Relaxed crystal structures

ZrMn2 (P63/mmc), no spin, relaxed in r2SCAN:
{"group": "P6_3/mmc", "cell": {"a": 4.881, "c": 8.146}, "sites": [["Zr", "4f", "1/3", "2/3", 0.0625], ["Mn", "2a", 0, 0, 0], ["Mn", "6h", 0.8302, 0.6604, 0.25]]}

ZrCuB (Cmcm), relaxed in r2SCAN:
{"group": "Cmcm", "cell": {"a": 3.481, "b": 13.979, "c": 3.159}, "sites": [["Zr", "4c", 0, 0.4031, 0.25], ["Cu", "4c", 0, 0.208, 0.25], ["B", "4c", 0, 0.0309, 0.25]]}

Zr2NiZnB2 (Amm2), relaxed in r2SCAN:
{"group": "Amm2", "cell": {"a": 3.156, "b": 3.463, "c": 14.18}, "sites": [["Zr", "2a", 0, 0, 0.403], ["Zr", "2b", 0.5, 0, 0.5948], ["Ni", "2a", 0, 0, 0.206], ["Zn", "2b", 0.5, 0, 0.7871], ["B", "2a", 0, 0, 0.0296], ["B", "2b", 0.5, 0, 0.9688]]}

ZrCuB (Pmmm), relaxed in r2SCAN:
{"group": "Pmmm", "cell": {"a": 3.497, "b": 3.166, "c": 13.872}, "sites": [["Zr", "1a", 0, 0, 0], ["Zr", "2r", 0, 0.5, 0.1965], ["Zr", "1d", 0.5, 0, 0.5], ["B", "2t", 0.5, 0.5, 0.0679], ["B", "2s", 0.5, 0, 0.1325], ["Cu", "2s", 0.5, 0, 0.3072], ["Cu", "2r", 0, 0.5, 0.3939]]}

ZrCuB (Pmmm), relaxed in r2SCAN:
{"group": "Pmmm", "cell": {"a": 3.423, "b": 3.12, "c": 14.653}, "sites": [["Cu", "1a", 0, 0, 0], ["Zr", "2t", 0.5, 0.5, 0.1142], ["B", "2q", 0, 0, 0.183], ["B", "2r", 0, 0.5, 0.2365], ["Zr", "2s", 0.5, 0, 0.3043], ["Cu", "2r", 0, 0.5, 0.4186], ["Cu", "1d", 0.5, 0, 0.5]]}
